Relaxed surfaces of Pd4AlSi (Pnma)

Miller indices refer to the conventional cell with roughly a = 6.7 Å, b = 3.7 Å, c = 14.3 Å. A slab's termination, or an adsorbate's site, needn't be the most stable one. Unless it was free, the lattice is the bulk crystal's, which may come from another functional.

A (001) slab (4 Al, 16 Pd and 4 Si atoms), relaxed in r2SCAN:
24
Lattice="3.7128 0 0 0 6.6695 0 0 0 26.8285" pbc="T T F"
Al 0.928 5.118 7.181
Pd 2.785 3.404 7.322
Pd 0.928 1.194 7.542
Pd 2.785 5.977 8.526
Si 2.785 1.689 8.97
Pd 0.928 3.997 9.509
Pd 0.928 0.556 10.327
Si 2.785 5.023 10.745
Pd 2.785 2.613 11.159
Pd 2.785 6.658 12.384
Pd 0.928 4.348 12.473
Al 0.928 1.757 12.617
Al 2.785 4.912 14.211
Pd 0.928 0.012 14.444
Pd 2.785 2.322 14.356
Pd 0.928 4.056 15.67
Si 0.928 1.646 16.084
Pd 2.785 6.114 16.501
Pd 2.785 2.673 17.32
Si 0.928 4.98 17.858
Pd 0.928 0.692 18.302
Pd 2.785 5.476 19.287
Pd 0.928 3.265 19.506
Al 2.785 1.551 19.647

A (212) slab (20 Al, 80 Pd and 20 Si atoms), relaxed in r2SCAN with the first 43 atoms held:
120
Lattice="9.981 0 0 -4.4567 14.97 0 0 0 26.0691" pbc="T T F"
Pd 0.75 13.264 10.879
Al 9.502 1.38 11.143
Pd 2.763 7.045 11.07
Si 0.961 5.171 11.229
Pd 2.08 1.609 11.299
Pd 3.295 14.433 11.348
Pd 4.992 1.36 11.702
Si -2.655 10.622 11.821
Pd -3.775 14.183 11.751
Al -1.216 14.412 11.907
Pd 5.523 8.747 11.98
Pd 7.537 2.528 12.172
Pd 2.978 9.953 12.345
Al 1.012 8.413 12.429
Pd 0.269 10.924 12.434
Si 2.335 12.247 12.392
Pd -1.546 8.69 12.451
Pd 0.265 3.342 12.71
Pd 5.26 11.628 12.681
Pd 7.071 6.28 12.94
Si 3.189 2.723 12.999
Pd 5.255 4.046 12.957
Pd 2.546 5.017 13.046
Al 4.512 6.557 12.962
Pd -2.013 12.442 13.219
Pd 0.001 6.223 13.411
Al 6.74 0.558 13.484
Pd 9.299 0.787 13.64
Si 8.18 4.348 13.57
Pd 0.533 13.61 13.689
Pd 2.229 0.537 14.043
Pd 3.444 13.361 14.092
Si 4.564 9.799 14.162
Al -3.978 13.59 14.248
Pd 2.761 7.925 14.321
Pd 4.775 1.706 14.513
Pd 0.216 9.13 14.686
Si -0.427 11.425 14.733
Al -1.75 7.591 14.77
Pd 5.672 7.867 14.792
Pd -2.493 10.101 14.775
Pd 2.497 10.806 15.022
Pd 7.484 2.519 15.05
Pd 3.327 4.263 7.585
Pd 1.244 10.496 7.597
Pd -1.448 11.55 7.619
Si 3.009 12.264 7.556
Al 6.582 9.991 7.789
Pd 4.083 10.201 7.761
Pd 5.688 12.509 7.774
Si -2.26 13.671 8.05
Pd 0.885 13.242 8.097
Pd 2.684 7.947 8.205
Al 0.232 8.15 8.27
Pd -1.794 6.776 8.353
Si -1.283 4.462 8.46
Pd 6.265 4.715 8.455
Pd 3.593 14.33 8.542
Pd 1.001 5.688 8.625
Al 2.361 2.263 8.817
Pd 5.601 7.84 8.769
Pd 4.873 2.412 8.928
Si 3.835 6.063 8.897
Pd 0.63 0.282 9
Pd 7.745 2.277 9.347
Pd 3.465 0.067 9.397
Al 6.021 0.314 9.524
Si 0.087 11.408 9.483
Pd -1.649 9.527 9.582
Pd 0.334 3.281 9.775
Pd 5.765 10.802 10.021
Si 5.08 13.143 10.012
Al 3.826 9.195 10.067
Pd 3.089 11.734 10.076
Pd 1.264 9.492 10.153
Pd -1.923 12.467 10.346
Pd 3.038 4.183 10.389
Si 5.99 3.537 10.627
Pd -0.155 7.137 10.642
Al 7.291 7.382 10.606
Pd 8.136 4.897 10.79
Pd 5.323 5.849 10.759
Pd 4.28 5.458 15.242
Pd 2.416 3.222 15.302
Al 1.72 5.771 15.32
Si 0.363 1.886 15.372
Pd -0.252 4.226 15.39
Pd 5.237 11.626 15.509
Pd 7.162 5.465 15.839
Al -0.505 14.73 15.847
Si 5.476 3.53 15.922
Pd 2.067 14.947 15.908
Pd -2.216 12.818 15.988
Pd 0.691 12.585 16.387
Pd 4.878 14.726 16.507
Pd -0.057 7.081 16.625
Si 1.698 8.98 16.631
Al 3.24 12.724 16.561
Pd 4.452 9.286 16.817
Pd 1.935 0.849 16.881
Al 5.292 6.866 17.123
Pd 7.365 8.206 17.059
Pd -0.453 10.121 17.148
Si 6.635 10.438 17.115
Pd 2.821 7.005 17.184
Pd 4.799 1.635 17.426
Pd -0.369 2.413 17.582
Pd 1.457 4.703 17.631
Al -1.066 4.971 17.631
Si 7.538 1.141 17.68
Pd 6.981 3.42 17.803
Pd 4.403 4.501 17.823
Si 2.751 2.793 17.866
Pd 2.331 10.858 17.941
Al -3.348 13.813 18.085
Pd 4.976 11.928 18.205
Pd -0.771 14.143 18.303
Pd 2.173 13.896 18.452
Pd -2.207 11.721 18.692
Al 0.287 11.965 18.766

A (015) slab (20 Al, 80 Pd and 20 Si atoms), relaxed in r2SCAN:
120
Lattice="6.6695 0 0 0 23.3259 0 0 0 24.9643" pbc="T T F"
Pd 0.103 8.688 7.27
Pd 3.232 20.351 7.27
Pd 5.937 11.456 7.738
Pd 4.067 23.119 7.738
Si 4.976 1.969 7.844
Si 5.028 13.631 7.844
Pd 2.618 2.254 7.943
Al 1.857 4.666 7.948
Pd 4.142 9.358 7.949
Pd 0.716 13.917 7.943
Al 1.478 16.329 7.948
Pd 5.862 21.021 7.949
Pd 4.328 4.529 8
Al 4.938 7.013 8.005
Pd 5.676 16.192 8
Al 5.066 18.676 8.005
Pd 2.381 7.157 8.278
Si 1.855 9.692 8.342
Pd 0.954 18.82 8.278
Si 1.48 21.355 8.342
Pd 0.275 0.272 8.397
Pd 3.06 11.935 8.397
Pd 0.072 3.078 8.806
Pd 3.262 14.741 8.806
Pd 0.059 5.803 9.264
Pd 3.276 17.465 9.264
Si 4.983 10.699 9.757
Si 5.022 22.362 9.757
Pd 6.032 8.511 9.949
Pd 3.972 20.174 9.949
Pd 0.777 10.996 10.011
Pd 2.558 22.659 10.011
Pd 4.27 1.645 10.232
Al 1.701 1.668 10.152
Al 1.633 13.331 10.152
Pd 5.734 13.307 10.232
Al 4.999 4.14 10.34
Pd 4.12 6.466 10.349
Al 5.005 15.803 10.34
Pd 5.884 18.129 10.349
Pd 2.331 4.245 10.513
Pd 2.834 9.013 10.512
Pd 1.004 15.908 10.513
Pd 0.501 20.676 10.512
Si 1.734 6.737 10.637
Si 1.6 18.4 10.637
Pd 6.605 0.083 11.12
Pd 3.399 11.746 11.12
Pd 0.049 2.819 11.647
Pd 3.285 14.482 11.647
Si 5.059 7.828 12.058
Si 4.945 19.491 12.058
Pd 6.137 5.586 12.152
Pd 5.691 10.361 12.24
Pd 3.867 17.249 12.152
Pd 4.313 22.024 12.24
Pd 0.786 8.08 12.341
Al 1.603 10.446 12.302
Pd 2.548 19.743 12.341
Al 1.732 22.109 12.302
Pd 4.121 3.583 12.624
Pd 5.883 15.246 12.624
Al 4.937 1.217 12.663
Pd 2.357 1.302 12.724
Al 5.067 12.88 12.663
Pd 0.978 12.965 12.724
Pd 2.802 6.077 12.812
Pd 0.533 17.74 12.812
Si 1.724 3.835 12.907
Si 1.611 15.498 12.907
Pd 3.384 8.844 13.317
Pd 6.62 20.507 13.317
Pd 3.27 11.579 13.845
Pd 0.065 23.242 13.845
Si 5.069 4.926 14.328
Si 4.935 16.589 14.328
Pd 6.169 2.65 14.452
Pd 5.666 7.418 14.451
Pd 3.835 14.313 14.452
Pd 4.339 19.081 14.451
Pd 0.786 5.197 14.615
Al 1.665 7.523 14.624
Pd 2.549 16.86 14.615
Al 1.67 19.186 14.624
Pd 0.935 10.018 14.732
Pd 2.4 21.681 14.732
Al 5.036 9.995 14.812
Al 4.968 21.658 14.812
Pd 4.112 0.667 14.953
Pd 2.697 3.152 15.016
Pd 5.892 12.33 14.953
Pd 0.638 14.815 15.016
Si 1.648 0.964 15.208
Si 1.687 12.627 15.208
Pd 3.394 5.86 15.7
Pd 6.611 17.523 15.7
Pd 3.407 8.585 16.158
Pd 6.597 20.248 16.158
Si 5.19 1.971 16.622
Pd 3.61 11.391 16.567
Si 4.815 13.634 16.622
Pd 6.394 23.054 16.567
Pd 5.716 4.506 16.686
Pd 4.289 16.169 16.686
Pd 0.808 2.305 17.016
Al 1.603 4.65 16.959
Al 5.192 6.997 17.017
Pd 0.993 7.134 16.965
Pd 5.953 9.409 17.022
Pd 2.527 13.968 17.016
Al 1.732 16.313 16.959
Al 4.812 18.66 17.017
Pd 2.341 18.797 16.965
Pd 4.051 21.072 17.022
Si 1.641 9.694 17.12
Si 1.693 21.357 17.12
Pd 2.602 0.207 17.226
Pd 0.732 11.869 17.226
Pd 3.438 2.975 17.695
Pd 6.566 14.638 17.695

A (100) slab (16 Al, 64 Pd and 16 Si atoms), relaxed in r2SCAN:
96
Lattice="3.7128 0 0 0 28.2476 0 0 0 27.6446" pbc="T T F"
Pd 2.785 5.987 7.248
Pd 0.928 8.148 7.247
Pd 0.928 3.817 7.902
Pd 0.928 11.988 7.899
Pd 0.928 25.901 7.966
Pd 0.928 18.072 8.062
Pd 0.928 0.941 8.32
Pd 0.928 15.184 8.354
Si 2.785 2.579 8.65
Al 2.785 13.399 8.707
Al 2.785 27.372 8.711
Si 0.928 9.793 8.817
Si 2.785 16.851 8.76
Al 0.928 6.273 8.855
Al 0.928 20.551 8.905
Si 0.928 23.721 8.936
Pd 2.785 8.104 9.41
Pd 2.785 22.176 9.531
Pd 2.785 19.193 9.747
Pd 2.785 4.807 9.761
Pd 2.785 11.023 9.832
Pd 2.785 25.012 9.887
Pd 2.785 1.026 10.456
Pd 0.928 13.126 10.485
Pd 2.785 15.243 10.503
Pd 0.928 27.139 10.488
Pd 0.928 3.133 11.094
Pd 0.928 17.356 11.051
Pd 0.928 9.313 11.175
Pd 0.928 23.39 11.334
Pd 0.928 6.127 11.448
Pd 0.928 20.255 11.574
Al 2.785 7.875 12.002
Si 2.785 4.363 12.104
Si 0.928 11.498 12.147
Si 2.785 18.57 12.101
Al 0.928 0.756 12.204
Al 0.928 14.967 12.24
Al 2.785 21.974 12.183
Si 0.928 25.579 12.215
Pd 2.785 13.198 12.796
Pd 2.785 27.278 12.801
Pd 2.785 2.173 13.071
Pd 2.785 10.252 13.123
Pd 2.785 16.405 13.099
Pd 2.785 24.334 13.312
Pd 2.785 6.032 13.708
Pd 0.928 8.15 13.786
Pd 2.785 20.097 13.858
Pd 0.928 22.216 13.936
Pd 0.928 3.914 14.332
Pd 0.928 11.842 14.546
Pd 0.928 17.995 14.522
Pd 0.928 26.074 14.574
Pd 0.928 0.97 14.843
Pd 0.928 15.049 14.849
Si 2.785 2.669 15.43
Al 2.785 13.281 15.405
Al 2.785 27.492 15.44
Al 0.928 6.274 15.461
Si 0.928 9.678 15.543
Si 2.785 16.75 15.497
Si 0.928 23.884 15.541
Al 0.928 20.372 15.642
Pd 2.785 7.992 16.071
Pd 2.785 22.12 16.197
Pd 2.785 4.858 16.311
Pd 2.785 18.935 16.47
Pd 2.785 10.892 16.594
Pd 2.785 25.115 16.55
Pd 0.928 13.005 17.142
Pd 2.785 1.109 17.156
Pd 2.785 15.121 17.16
Pd 0.928 27.222 17.189
Pd 0.928 3.235 17.758
Pd 0.928 17.225 17.813
Pd 0.928 9.055 17.898
Pd 0.928 23.44 17.884
Pd 0.928 6.072 18.114
Pd 0.928 20.143 18.235
Si 2.785 4.527 18.708
Al 2.785 7.697 18.74
Si 2.785 18.454 18.827
Al 2.785 21.975 18.789
Al 0.928 0.876 18.934
Si 0.928 11.397 18.885
Al 0.928 14.849 18.937
Si 0.928 25.669 18.994
Pd 2.785 13.063 19.291
Pd 2.785 27.307 19.324
Pd 2.785 10.176 19.583
Pd 2.785 2.346 19.679
Pd 2.785 16.259 19.745
Pd 2.785 24.43 19.742
Pd 2.785 20.099 20.398
Pd 0.928 22.26 20.397
